Relaxed point defects in HfGe2O6 (Pbcn)

Each is one defect in a periodic cell, named by the atoms that it adds and removes. Nearby atoms may have rearranged, and its site needn't be the most stable one. Unless it was free, the lattice is the bulk crystal's, which may come from another functional.

O in place of one Ge atom (Ge31Hf16O97, charge -2), loosely relaxed in r2SCAN:
144
Lattice="0 -10.4756 0 0 -5.2378 9.8947 -13.6885 0 0" pbc="T T T"
O -8.079 -10.095 0.13
O -12.464 -7.502 0.198
O -8.037 -4.864 0.156
O -12.467 -2.263 0.182
O -5.696 -8.325 0.313
O -1.126 -5.722 0.31
O -5.682 -3.102 0.312
O -1.139 -0.497 0.306
O -10.423 -8.531 0.826
O -10.107 -5.875 0.774
O -10.403 -3.273 0.818
Ge -2.335 -1.784 0.85
O -10.106 -0.668 0.814
Ge -4.511 -9.614 0.869
Ge -2.319 -6.999 0.876
Ge -4.508 -4.393 0.865
Hf -0.054 -9.391 1.208
Hf -6.837 -6.722 1.238
Hf -6.81 -1.511 1.23
Hf -13.686 -4.145 1.254
Ge -9.146 -9.622 1.633
Ge -11.296 -6.989 1.641
Ge -9.158 -4.375 1.607
Ge -11.357 -1.751 1.621
O -3.558 -11.156 1.665
O -3.279 -8.518 1.673
O -3.562 -5.905 1.68
O -3.28 -3.296 1.681
O -12.61 -10.978 2.12
O -7.913 -8.313 2.075
O -12.572 -5.756 2.15
O -7.956 -3.086 2.128
O -1.25 -7.483 2.347
O -5.611 -4.869 2.332
O -1.24 -2.279 2.31
O -5.552 -10.077 2.355
O -7.87 -10.902 2.61
O -8.056 -5.601 2.62
O -12.465 -3.015 2.622
O -12.68 -8.26 2.738
O -1.203 -10.053 2.777
O -5.707 -7.392 2.805
O -1.14 -4.791 2.811
O -5.667 -2.183 2.804
O -10.421 -7.131 3.191
Ge -4.504 -11.345 3.347
O -9.802 -9.8 3.288
Ge -2.34 -8.722 3.345
Ge -4.527 -6.107 3.349
O -10.092 -4.527 3.274
Ge -2.328 -3.512 3.35
O -10.419 -1.938 3.27
Hf -0.073 -11.673 3.674
O -11.876 -9.156 3.651
Hf -6.899 -9.017 3.697
Hf -6.857 -3.759 3.716
Hf -13.623 -6.427 3.793
Ge -9.133 -11.301 4.035
Ge -9.219 -6.147 4.039
Ge -11.35 -3.465 4.075
O -3.249 -12.436 4.151
O -3.558 -9.825 4.165
O -3.296 -7.197 4.159
O -3.582 -4.578 4.16
O -12.728 -9.956 4.441
O -7.991 -12.65 4.599
O -7.996 -7.419 4.591
O -12.537 -4.777 4.621
O -5.587 -10.884 4.823
O -1.279 -8.245 4.819
O -5.618 -5.616 4.816
O -1.212 -2.992 4.8
O -12.45 -12.693 5.073
O -8.07 -4.894 5.089
O -7.987 -10.148 5.169
O -1.101 -10.938 5.276
O -5.721 -8.335 5.261
O -12.703 -7.447 5.311
O -1.17 -5.676 5.286
O -5.719 -3.087 5.283
O -10.079 -11.142 5.739
O -10.127 -5.897 5.721
Ge -2.303 -12.212 5.822
Ge -4.523 -9.611 5.813
Ge -2.34 -6.984 5.819
Ge -4.528 -4.366 5.828
O -10.428 -3.281 5.753
O -10.48 -8.528 5.913
Hf -6.882 -11.944 6.173
Hf -13.616 -9.217 6.18
Hf -6.87 -6.738 6.166
Hf -13.67 -4.122 6.201
Ge -11.337 -12.203 6.534
Ge -9.21 -9.568 6.541
Ge -11.353 -7.05 6.497
Ge -9.183 -4.393 6.536
O -3.267 -13.752 6.622
O -3.551 -11.13 6.631
O -3.29 -8.51 6.633
O -3.577 -5.89 6.632
O -12.522 -10.878 7.029
O -7.996 -13.554 7.072
O -7.959 -8.305 7.083
O -12.503 -5.654 7.112
O -1.225 -12.708 7.291
O -5.6 -10.089 7.289
O -1.242 -7.462 7.288
O -5.615 -4.845 7.296
O -12.471 -13.41 7.583
O -8.063 -10.82 7.584
O -8.08 -5.611 7.561
O -5.718 -12.617 7.739
O -1.098 -9.983 7.733
O -12.514 -8.181 7.677
O -5.711 -7.382 7.741
O -1.122 -4.771 7.76
O -10.423 -12.411 8.227
O -10.115 -4.552 8.224
Ge -2.325 -13.958 8.287
Ge -4.512 -11.345 8.285
O -10.096 -9.804 8.271
Ge -2.316 -8.731 8.283
O -10.437 -7.166 8.267
Ge -4.521 -6.102 8.29
Hf -13.644 -11.57 8.63
Hf -6.853 -8.989 8.646
Hf -13.628 -6.385 8.639
Hf -6.861 -14.212 8.652
Ge -11.357 -13.941 9.045
Ge -9.166 -11.317 9.024
Ge -11.341 -8.704 9.05
Ge -9.178 -6.098 9.036
O -3.558 -15.063 9.097
O -3.276 -12.446 9.099
O -3.549 -9.835 9.096
O -3.285 -7.213 9.092
O -7.978 -12.624 9.546
O -12.544 -15.255 9.563
O -12.528 -10.033 9.572
O -7.97 -7.395 9.556
O -1.24 -13.49 9.759
O -5.595 -10.87 9.755
O -1.239 -8.268 9.765
O -5.607 -5.617 9.759

O in place of one Ge atom (Ge31Hf16O97, charge -4), loosely relaxed in r2SCAN:
144
Lattice="0 -10.4756 0 0 -5.2378 9.8947 -13.6885 0 0" pbc="T T T"
O -8.078 -10.087 0.14
O -8.018 -4.852 0.14
O -12.447 -2.223 0.149
O -5.7 -8.321 0.324
O -1.129 -5.708 0.345
O -5.684 -3.087 0.327
O -1.148 -0.509 0.282
O -10.384 -8.502 0.75
O -10.069 -5.871 0.755
O -10.401 -3.271 0.797
O -10.102 -0.671 0.788
Ge -4.501 -9.608 0.878
Ge -2.308 -6.996 0.915
Ge -4.492 -4.373 0.873
Ge -2.322 -1.766 0.867
Hf -6.837 -6.713 1.238
Hf -6.828 -1.474 1.241
Hf -13.678 -9.383 1.342
Hf -13.678 -4.097 1.27
Ge -9.198 -9.596 1.639
Ge -11.326 -6.981 1.593
Ge -9.153 -4.372 1.582
Ge -11.341 -1.752 1.607
O -3.597 -11.164 1.668
O -3.328 -8.483 1.7
O -3.563 -5.886 1.696
O -3.277 -3.281 1.705
O -12.578 -10.981 2.1
O -7.94 -8.302 2.098
O -12.495 -5.598 2.1
O -7.96 -3.067 2.113
O -12.63 -8.017 2.342
O -5.6 -4.843 2.347
O -1.226 -2.258 2.344
O -5.575 -10.076 2.354
O -1.335 -7.427 2.455
O -7.925 -10.853 2.621
O -8.028 -5.582 2.612
O -12.452 -2.981 2.622
O -1.367 -10.062 2.687
O -5.713 -7.374 2.812
O -1.115 -4.772 2.818
O -5.692 -2.157 2.813
O -10.026 -9.847 3.206
O -10.402 -7.107 3.154
O -10.052 -4.518 3.256
O -10.411 -1.964 3.264
Ge -4.508 -11.341 3.363
Ge -2.371 -8.707 3.387
Ge -4.518 -6.089 3.36
Ge -2.303 -3.502 3.361
Hf -13.684 -11.622 3.735
Hf -6.878 -9.003 3.696
Hf -13.517 -6.469 3.68
Hf -6.872 -3.741 3.712
Ge -9.199 -11.252 4.026
O -13.22 -9.647 4.003
Ge -9.213 -6.151 4.02
Ge -11.336 -3.494 4.051
O -3.269 -12.439 4.171
O -3.6 -9.822 4.186
O -3.341 -7.199 4.204
O -3.568 -4.572 4.171
O -7.993 -12.616 4.582
O -7.978 -7.404 4.588
O -12.476 -4.84 4.58
O -12.207 -10.388 4.737
O -5.612 -10.874 4.837
O -5.612 -5.608 4.826
O -1.246 -3.034 4.85
O -1.353 -8.307 4.915
O -12.478 -12.841 5.116
O -8.039 -10.1 5.122
O -8.054 -4.894 5.085
O -12.638 -7.496 5.212
O -1.101 -5.733 5.246
O -1.126 -10.99 5.296
O -5.727 -8.334 5.278
O -5.717 -3.085 5.281
O -10.106 -5.914 5.714
O -10.379 -3.302 5.712
Ge -2.313 -12.244 5.849
O -10.05 -11.182 5.758
Ge -4.519 -9.602 5.841
Ge -2.3 -6.98 5.836
Ge -4.513 -4.361 5.836
O -10.443 -8.528 5.884
Hf -13.482 -9.364 6.035
Hf -13.624 -4.165 6.142
Hf -6.89 -11.95 6.167
Hf -6.861 -6.729 6.165
Ge -11.316 -12.269 6.539
Ge -9.205 -9.568 6.544
Ge -11.362 -7.071 6.462
Ge -9.171 -4.41 6.53
O -3.558 -11.132 6.644
O -3.563 -5.874 6.635
O -3.277 -13.742 6.659
O -3.32 -8.491 6.675
O -7.971 -13.572 7.064
O -12.463 -10.952 7.114
O -7.948 -8.304 7.087
O -12.491 -5.683 7.088
O -1.24 -12.674 7.344
O -5.595 -10.078 7.311
O -5.6 -4.836 7.304
O -1.312 -7.349 7.38
O -12.413 -13.503 7.515
O -8.047 -10.813 7.569
O -12.498 -8.194 7.605
O -8.06 -5.614 7.563
O -5.716 -12.606 7.745
O -1.057 -9.931 7.684
O -5.709 -7.363 7.748
O -1.092 -4.724 7.744
O -10.309 -12.472 8.148
O -10.414 -7.181 8.242
O -10.108 -4.579 8.205
Ge -2.279 -13.943 8.333
Ge -4.498 -11.342 8.301
O -10.094 -9.811 8.262
Ge -2.282 -8.72 8.272
Ge -4.496 -6.098 8.299
Hf -13.66 -11.542 8.648
Hf -13.639 -6.357 8.64
Hf -6.85 -14.219 8.661
Hf -6.838 -8.973 8.651
Ge -11.349 -13.928 9.012
Ge -9.162 -11.325 9.005
Ge -11.357 -8.688 9.013
Ge -9.18 -6.096 9.029
O -3.541 -15.053 9.112
O -3.27 -12.446 9.13
O -3.53 -9.832 9.105
O -3.321 -7.223 9.136
O -7.952 -12.614 9.538
O -12.563 -15.187 9.58
O -12.57 -9.95 9.552
O -7.959 -7.38 9.557
O -1.211 -13.48 9.837
O -12.304 -12.537 9.845
O -5.581 -10.862 9.772
O -1.251 -8.272 9.785
O -5.612 -5.595 9.755

O in place of one Ge atom (Ge31Hf16O97, charge -1, atomic moments summing to 0.9 μB), loosely relaxed in r2SCAN:
144
Lattice="0 -10.4756 0 0 -5.2378 9.8947 -13.6885 0 0" pbc="T T T"
O -8.066 -10.102 0.125
O -8.035 -4.858 0.146
O -12.466 -7.513 0.218
O -12.467 -2.263 0.183
O -5.702 -8.324 0.32
O -1.125 -5.726 0.316
O -5.692 -3.089 0.326
O -1.132 -0.497 0.32
O -10.412 -8.515 0.8
O -10.101 -5.86 0.76
O -10.4 -3.269 0.811
O -10.105 -0.665 0.793
Ge -4.514 -9.615 0.869
Ge -2.312 -7.007 0.881
Ge -4.511 -4.388 0.869
Ge -2.34 -1.785 0.854
Hf -0.054 -9.407 1.203
Hf -6.843 -6.72 1.234
Hf -6.827 -1.501 1.233
Hf -13.686 -4.15 1.252
Ge -9.153 -9.608 1.58
Ge -11.273 -6.965 1.622
Ge -9.153 -4.367 1.601
Ge -11.348 -1.757 1.613
O -3.561 -11.151 1.672
O -3.271 -8.525 1.68
O -3.556 -5.908 1.683
O -3.283 -3.292 1.686
O -12.576 -10.97 2.14
O -7.946 -8.315 2.098
O -7.963 -3.071 2.133
O -12.571 -5.778 2.162
O -5.585 -10.093 2.343
O -1.208 -7.518 2.34
O -5.606 -4.866 2.335
O -1.237 -2.283 2.313
O -7.979 -10.846 2.629
O -8.052 -5.593 2.613
O -12.467 -3.018 2.619
O -1.18 -10.066 2.795
O -12.586 -8.349 2.75
O -5.707 -7.393 2.802
O -1.14 -4.797 2.814
O -5.691 -2.164 2.809
O -9.965 -9.864 3.208
O -10.399 -7.144 3.172
Ge -4.509 -11.344 3.35
Ge -2.33 -8.733 3.348
Ge -4.521 -6.107 3.348
O -10.1 -4.538 3.265
O -10.414 -1.962 3.268
Ge -2.33 -3.516 3.352
Hf -0.068 -11.688 3.659
Hf -6.873 -8.995 3.704
Hf -6.856 -3.76 3.716
O -11.811 -9.059 3.792
Hf -13.638 -6.418 3.803
Ge -9.216 -6.14 4.036
Ge -9.169 -11.328 4.071
Ge -11.356 -3.477 4.076
O -3.25 -12.432 4.152
O -3.566 -9.825 4.161
O -3.283 -7.199 4.152
O -3.579 -4.581 4.161
O -12.609 -9.97 4.458
O -7.988 -12.641 4.604
O -7.987 -7.404 4.591
O -12.547 -4.779 4.624
O -5.606 -10.865 4.818
O -1.27 -8.252 4.818
O -5.615 -5.614 4.813
O -1.21 -2.987 4.795
O -12.452 -12.692 5.069
O -8.054 -10.111 5.115
O -8.073 -4.883 5.083
O -1.073 -10.937 5.272
O -5.712 -8.326 5.269
O -12.711 -7.447 5.313
O -1.176 -5.674 5.29
O -5.715 -3.083 5.281
O -10.105 -11.137 5.735
O -10.131 -5.892 5.715
Ge -2.295 -12.208 5.819
Ge -4.52 -9.611 5.818
Ge -2.343 -6.988 5.821
Ge -4.523 -4.366 5.827
O -10.431 -3.278 5.751
O -10.479 -8.518 5.901
Hf -6.872 -11.949 6.178
Hf -13.63 -9.227 6.201
Hf -6.866 -6.729 6.168
Hf -13.677 -4.122 6.208
Ge -11.35 -12.209 6.536
Ge -9.212 -9.554 6.542
Ge -11.354 -7.043 6.497
Ge -9.184 -4.389 6.532
O -3.264 -13.751 6.621
O -3.547 -11.129 6.627
O -3.286 -8.511 6.634
O -3.576 -5.892 6.634
O -12.531 -10.881 7.034
O -7.994 -13.553 7.071
O -7.953 -8.305 7.08
O -12.506 -5.655 7.114
O -1.223 -12.709 7.288
O -5.599 -10.094 7.289
O -1.236 -7.472 7.283
O -5.614 -4.846 7.292
O -12.479 -13.412 7.589
O -8.069 -10.821 7.56
O -8.08 -5.609 7.555
O -5.712 -12.619 7.742
O -1.102 -9.985 7.739
O -12.518 -8.186 7.678
O -5.709 -7.381 7.745
O -1.125 -4.776 7.766
O -10.429 -12.409 8.224
O -10.114 -4.554 8.22
Ge -2.327 -13.958 8.287
Ge -4.507 -11.344 8.289
O -10.098 -9.804 8.262
Ge -2.32 -8.727 8.29
O -10.438 -7.172 8.254
Ge -4.52 -6.101 8.292
Hf -6.855 -14.212 8.645
Hf -13.645 -11.581 8.64
Hf -6.846 -8.981 8.646
Hf -13.627 -6.388 8.638
Ge -11.36 -13.946 9.038
Ge -9.163 -11.314 9.01
Ge -11.343 -8.708 9.047
Ge -9.179 -6.105 9.019
O -3.56 -15.062 9.101
O -3.273 -12.446 9.102
O -3.553 -9.83 9.1
O -3.281 -7.209 9.095
O -7.98 -12.622 9.544
O -12.54 -15.261 9.566
O -12.525 -10.04 9.578
O -7.97 -7.392 9.555
O -1.235 -13.492 9.755
O -5.595 -10.865 9.758
O -1.239 -8.267 9.769
O -5.607 -5.62 9.761

O in place of one Ge atom (Ge31Hf16O97, charge -3, atomic moments summing to 0.9 μB), loosely relaxed in r2SCAN:
144
Lattice="0 -10.4756 0 0 -5.2378 9.8947 -13.6885 0 0" pbc="T T T"
O -12.373 -7.385 0.022
O -8.087 -10.086 0.138
O -8.041 -4.859 0.149
O -12.457 -2.236 0.161
O -5.705 -8.326 0.319
O -1.129 -5.722 0.327
O -5.684 -3.09 0.327
O -1.135 -0.506 0.299
O -10.405 -8.514 0.763
O -10.101 -5.888 0.766
O -10.412 -3.277 0.802
Ge -2.333 -1.768 0.836
O -10.107 -0.672 0.787
Ge -4.512 -9.615 0.874
Ge -2.318 -7 0.899
Ge -4.509 -4.389 0.873
Hf -6.856 -6.718 1.238
Hf -13.67 -4.126 1.244
Hf -6.836 -1.483 1.24
Hf -13.648 -9.347 1.292
Ge -9.201 -9.603 1.637
Ge -11.335 -7.026 1.639
Ge -9.173 -4.384 1.595
Ge -11.347 -1.743 1.611
O -3.569 -11.161 1.667
O -3.302 -8.515 1.686
O -3.573 -5.901 1.686
O -3.285 -3.292 1.685
O -12.576 -10.976 2.139
O -7.952 -8.304 2.097
O -12.511 -5.636 2.106
O -7.971 -3.073 2.111
O -5.611 -4.855 2.344
O -1.255 -2.276 2.307
O -5.567 -10.08 2.355
O -1.327 -7.435 2.424
O -12.623 -8.086 2.462
O -7.923 -10.852 2.624
O -8.045 -5.586 2.617
O -12.477 -2.985 2.615
O -1.218 -10.043 2.758
O -5.716 -7.386 2.8
O -1.124 -4.784 2.796
O -5.691 -2.166 2.806
O -10.023 -9.846 3.22
O -10.408 -7.122 3.192
O -10.398 -1.961 3.248
O -10.077 -4.516 3.264
Ge -2.328 -3.533 3.341
Ge -4.507 -11.35 3.352
Ge -2.355 -8.72 3.361
Ge -4.531 -6.105 3.355
Hf -0.096 -11.715 3.642
Hf -6.879 -8.998 3.693
Hf -13.537 -6.46 3.698
Hf -6.882 -3.748 3.71
Ge -9.183 -11.256 4.03
Ge -9.218 -6.146 4.036
Ge -11.341 -3.457 4.055
O -3.259 -12.455 4.15
O -13.009 -9.8 4.248
O -3.569 -9.84 4.17
O -3.338 -7.213 4.185
O -3.575 -4.588 4.163
O -7.997 -12.617 4.579
O -7.972 -7.396 4.591
O -12.514 -4.772 4.595
O -5.595 -10.885 4.83
O -5.614 -5.618 4.825
O -1.212 -3.018 4.795
O -1.33 -8.29 4.864
O -12.428 -12.65 5.026
O -11.889 -9.917 4.978
O -8.018 -10.101 5.123
O -8.067 -4.882 5.083
O -12.655 -7.457 5.24
O -1.13 -5.717 5.247
O -1.111 -10.997 5.268
O -5.715 -8.339 5.267
O -5.723 -3.087 5.278
O -10.134 -5.867 5.71
O -10.408 -3.269 5.718
Ge -2.31 -12.241 5.832
O -10.012 -11.173 5.789
Ge -4.517 -9.612 5.825
Ge -2.321 -6.983 5.81
Ge -4.525 -4.367 5.826
O -10.324 -8.428 5.862
Hf -6.895 -11.945 6.165
Hf -13.61 -9.236 6.157
Hf -6.861 -6.732 6.168
Hf -13.664 -4.167 6.167
Ge -11.329 -12.223 6.526
Ge -9.178 -9.563 6.547
Ge -11.35 -7.053 6.465
Ge -9.185 -4.389 6.523
O -3.266 -13.755 6.63
O -3.552 -11.14 6.638
O -3.561 -5.883 6.633
O -3.305 -8.503 6.653
O -7.987 -13.559 7.063
O -12.535 -10.939 7.068
O -7.922 -8.308 7.093
O -12.508 -5.678 7.098
O -1.23 -12.719 7.312
O -5.592 -10.086 7.299
O -1.237 -7.452 7.297
O -5.605 -4.838 7.3
O -12.434 -13.474 7.501
O -8.047 -10.812 7.583
O -12.468 -8.195 7.616
O -8.07 -5.608 7.555
O -5.72 -12.615 7.739
O -1.106 -9.974 7.716
O -5.701 -7.373 7.746
O -1.122 -4.773 7.752
O -10.366 -12.44 8.168
O -10.099 -9.803 8.25
O -10.111 -4.562 8.2
Ge -2.298 -13.958 8.318
Ge -4.508 -11.348 8.292
Ge -2.314 -8.729 8.278
O -10.423 -7.166 8.251
Ge -4.511 -6.095 8.29
Hf -13.659 -11.576 8.638
Hf -6.866 -14.215 8.655
Hf -6.834 -8.989 8.658
Hf -13.636 -6.369 8.651
Ge -11.35 -13.927 9.001
Ge -9.176 -11.321 9.015
Ge -11.343 -8.692 9.028
Ge -9.176 -6.092 9.026
O -3.552 -15.061 9.105
O -3.272 -12.45 9.114
O -3.548 -9.835 9.104
O -3.295 -7.215 9.095
O -7.971 -12.618 9.538
O -12.558 -9.983 9.535
O -12.547 -15.215 9.565
O -7.963 -7.385 9.552
O -1.222 -13.488 9.809
O -5.6 -10.867 9.763
O -1.247 -8.27 9.763
O -5.609 -5.611 9.76

O in place of one Ge atom (Ge31Hf16O97, charge +1, atomic moments summing to 0.8 μB), loosely relaxed in r2SCAN:
144
Lattice="0 -10.4756 0 0 -5.2378 9.8947 -13.6885 0 0" pbc="T T T"
O -8.033 -10.113 0.108
O -12.428 -7.454 0.129
O -8.042 -4.852 0.132
O -12.464 -2.238 0.16
O -5.706 -8.314 0.347
O -1.131 -5.708 0.319
O -1.154 -0.469 0.343
O -5.695 -3.062 0.353
O -10.427 -8.515 0.799
O -10.11 -5.86 0.757
O -10.394 -3.253 0.794
O -10.116 -0.629 0.786
Ge -4.527 -9.618 0.883
Ge -2.32 -6.995 0.879
Ge -4.506 -4.377 0.879
Ge -2.353 -1.765 0.862
Hf -0.038 -9.358 1.211
Hf -6.835 -6.701 1.226
Hf -0.007 -4.125 1.24
Hf -6.835 -1.498 1.247
Ge -9.119 -9.56 1.467
Ge -11.309 -6.96 1.633
Ge -9.154 -4.361 1.592
Ge -11.347 -1.752 1.594
O -3.582 -11.141 1.689
O -3.278 -8.531 1.687
O -3.565 -5.903 1.682
O -3.281 -3.28 1.689
O -12.558 -10.946 2.147
O -7.994 -8.298 2.125
O -12.553 -5.691 2.137
O -7.973 -3.055 2.146
O -5.665 -10.129 2.335
O -5.602 -4.862 2.333
O -1.24 -2.272 2.313
O -1.248 -7.482 2.354
O -8.244 -10.757 2.645
O -12.62 -8.119 2.56
O -8.044 -5.58 2.608
O -12.46 -2.991 2.614
O -1.125 -10.035 2.828
O -5.718 -7.393 2.809
O -1.128 -4.79 2.816
O -5.717 -2.158 2.828
O -10.381 -7.145 3.174
O -10.481 -9.884 3.321
Ge -4.514 -6.111 3.348
O -10.1 -4.53 3.255
O -10.406 -1.955 3.273
Ge -4.522 -11.345 3.361
Ge -2.333 -8.731 3.35
Ge -2.33 -3.516 3.35
Hf -0.06 -11.71 3.641
Hf -6.869 -8.966 3.718
Hf -6.841 -3.784 3.712
Hf -13.607 -6.415 3.758
O -11.473 -9.246 3.918
Ge -9.211 -6.117 4.029
Ge -9.159 -11.426 4.147
Ge -11.361 -3.488 4.07
O -3.253 -12.428 4.154
O -3.579 -9.825 4.154
O -3.288 -7.21 4.161
O -3.568 -4.589 4.16
O -12.335 -10.094 4.547
O -7.944 -12.644 4.63
O -7.989 -7.387 4.602
O -12.531 -4.792 4.626
O -5.625 -10.849 4.823
O -1.254 -8.263 4.813
O -5.614 -5.61 4.805
O -1.212 -2.987 4.79
O -12.455 -12.718 5.067
O -8.141 -10.07 5.053
O -8.083 -4.873 5.076
O -1.036 -10.938 5.264
O -5.715 -8.32 5.282
O -12.614 -7.516 5.264
O -1.143 -5.701 5.277
O -5.693 -3.092 5.285
O -10.146 -11.106 5.745
O -10.144 -5.889 5.726
O -10.398 -3.262 5.735
Ge -2.29 -12.206 5.816
Ge -4.514 -9.604 5.821
Ge -2.33 -6.99 5.812
Ge -4.498 -4.376 5.824
O -10.292 -8.377 5.869
Hf -6.79 -11.986 6.21
Hf -13.663 -9.254 6.198
Hf -6.84 -6.712 6.171
Hf -0.015 -4.12 6.188
Ge -11.37 -12.239 6.544
Ge -11.401 -6.971 6.54
Ge -9.165 -4.379 6.539
O -3.257 -13.747 6.621
O -3.54 -11.121 6.622
Ge -9.147 -9.622 6.588
O -3.282 -8.504 6.633
O -3.564 -5.893 6.631
O -12.535 -10.895 7.027
O -7.957 -13.567 7.083
O -7.948 -8.325 7.082
O -12.549 -5.658 7.122
O -1.22 -12.705 7.282
O -5.601 -10.111 7.285
O -1.217 -7.478 7.273
O -5.611 -4.862 7.279
O -8.065 -10.87 7.543
O -8.081 -5.628 7.542
O -12.474 -13.443 7.557
O -12.464 -8.218 7.621
O -1.111 -9.974 7.736
O -5.666 -12.639 7.771
O -5.701 -7.387 7.756
O -1.141 -4.771 7.765
O -10.411 -12.425 8.202
O -10.101 -9.81 8.234
O -10.438 -7.168 8.235
O -10.106 -4.557 8.219
Ge -2.331 -13.948 8.292
Ge -4.482 -11.324 8.298
Ge -2.322 -8.709 8.289
Ge -4.512 -6.091 8.295
Hf -6.811 -14.219 8.649
Hf -13.657 -11.579 8.644
Hf -6.815 -8.973 8.667
Hf -13.682 -6.369 8.667
Ge -11.369 -13.944 9.012
Ge -9.167 -11.333 9.018
Ge -11.348 -8.71 9.04
Ge -9.171 -6.112 9.001
O -3.573 -15.047 9.103
O -3.267 -12.431 9.109
O -3.555 -9.808 9.104
O -3.28 -7.197 9.099
O -12.551 -15.242 9.568
O -7.977 -12.631 9.557
O -12.539 -10.013 9.558
O -7.974 -7.391 9.56
O -1.229 -13.471 9.759
O -5.599 -10.836 9.752
O -1.236 -8.231 9.757
O -5.612 -5.612 9.757

Hf in place of one O atom (Ge32Hf17O95, charge +2), loosely relaxed in r2SCAN:
144
Lattice="0 -10.4756 0 0 -5.2378 9.8947 -13.6885 0 0" pbc="T T T"
O -8.021 -4.866 0.122
O -12.487 -2.295 0.109
O -8.034 -10.162 0.17
O -1.165 -5.672 0.348
O -1.185 -0.476 0.337
O -5.661 -8.307 0.351
O -5.688 -3.07 0.355
O -10.406 -8.383 0.596
O -10.083 -5.857 0.746
O -10.374 -3.363 0.73
O -10.291 -0.787 0.697
Ge -4.501 -9.615 0.895
Ge -2.36 -6.944 0.884
Ge -4.503 -4.361 0.888
Ge -2.361 -1.786 0.897
Hf -0.359 -9.297 1.207
Hf -0.055 -4.126 1.233
Hf -6.805 -1.534 1.243
Hf -6.735 -6.678 1.257
Ge -11.399 -6.86 1.498
Ge -9.108 -4.399 1.581
Ge -11.354 -2.044 1.551
O -3.561 -11.144 1.709
Ge -8.773 -9.535 1.725
O -3.214 -8.544 1.669
O -3.564 -5.875 1.709
O -3.274 -3.283 1.711
Hf -11.209 -9.765 1.834
O -12.609 -5.705 2.149
O -12.608 -11.14 2.159
O -7.693 -8.248 2.184
O -7.969 -3.084 2.165
O -12.543 -8.288 2.291
O -1.252 -7.486 2.344
O -5.602 -4.862 2.34
O -1.216 -2.272 2.34
O -5.578 -10.092 2.364
O -8.034 -5.608 2.613
O -12.397 -3.137 2.605
O -7.916 -10.906 2.739
O -5.594 -7.379 2.847
O -1.152 -4.792 2.848
O -5.685 -2.18 2.842
O -1.205 -10.03 2.871
O -10.393 -7.163 3.118
O -10.402 -1.821 3.231
O -10.087 -4.541 3.255
Ge -4.52 -11.343 3.37
Ge -2.364 -8.693 3.409
Ge -4.481 -6.067 3.389
Ge -2.328 -3.488 3.369
Hf -0.012 -6.375 3.747
Hf -6.814 -3.787 3.734
Hf -0.1 -11.639 3.809
Hf -6.7 -8.96 3.811
Ge -9.178 -6.123 4.034
Ge -9.042 -11.463 4.13
Ge -11.36 -3.546 4.111
O -3.272 -12.431 4.173
O -3.592 -9.797 4.194
O -3.253 -7.172 4.196
O -3.56 -4.571 4.189
Ge -11.233 -8.884 4.274
O -12.697 -10.058 4.633
O -7.971 -7.398 4.619
O -7.931 -12.714 4.689
O -12.556 -4.811 4.655
O -5.626 -10.826 4.839
O -1.217 -8.196 4.831
O -5.615 -5.594 4.828
O -1.221 -2.971 4.815
O -12.447 -12.733 5.046
O -8.119 -10.058 5.041
O -12.393 -7.521 5.026
O -8.066 -4.891 5.102
O -1.22 -10.926 5.33
O -1.136 -5.688 5.323
O -5.676 -3.083 5.308
O -5.649 -8.272 5.359
O -10.134 -11.104 5.664
O -10.136 -5.891 5.708
O -10.382 -3.26 5.71
Ge -2.37 -12.24 5.847
Ge -4.497 -9.611 5.873
O -10.382 -8.502 5.865
Ge -2.333 -6.976 5.86
Ge -4.523 -4.389 5.855
Hf -6.773 -12.007 6.242
Hf -0.041 -9.346 6.195
Hf -6.866 -6.7 6.21
Hf -0.027 -4.106 6.202
Ge -11.356 -12.204 6.499
Ge -11.365 -6.967 6.548
O -3.282 -13.762 6.64
Ge -9.127 -9.622 6.572
Ge -9.166 -4.38 6.553
O -3.587 -11.14 6.659
O -3.258 -8.509 6.656
O -3.568 -5.888 6.662
O -7.954 -13.582 7.117
O -12.552 -10.932 7.067
O -7.948 -8.326 7.091
O -12.558 -5.698 7.14
O -1.245 -12.73 7.276
O -5.611 -10.102 7.31
O -1.244 -7.446 7.326
O -5.622 -4.864 7.31
O -12.459 -13.475 7.488
O -8.055 -10.878 7.534
O -12.486 -8.226 7.525
O -8.094 -5.624 7.586
O -5.675 -12.648 7.8
O -1.166 -9.992 7.77
O -5.715 -7.376 7.788
O -1.111 -4.755 7.816
O -10.349 -12.43 8.099
O -10.1 -9.844 8.198
O -10.424 -7.22 8.193
O -10.152 -4.584 8.196
Ge -2.356 -13.946 8.285
Ge -4.506 -11.325 8.323
Ge -2.345 -8.703 8.319
Ge -4.521 -6.097 8.323
Hf -0.034 -11.565 8.631
Hf -6.826 -14.23 8.695
Hf -6.827 -8.967 8.669
Hf -0.021 -6.396 8.665
Ge -11.373 -13.85 8.922
Ge -11.373 -8.759 8.949
Ge -9.136 -11.362 9.007
Ge -9.205 -6.122 9.023
O -3.555 -15.053 9.118
O -3.284 -12.425 9.12
O -3.559 -9.808 9.128
O -3.297 -7.202 9.131
O -12.591 -9.976 9.545
O -7.943 -12.629 9.6
O -8.001 -7.403 9.582
O -1.244 -13.388 9.716
O -12.51 -15.111 9.774
O -12.396 -12.498 9.848
O -5.585 -10.829 9.765
O -1.248 -8.219 9.77
O -5.598 -5.606 9.788
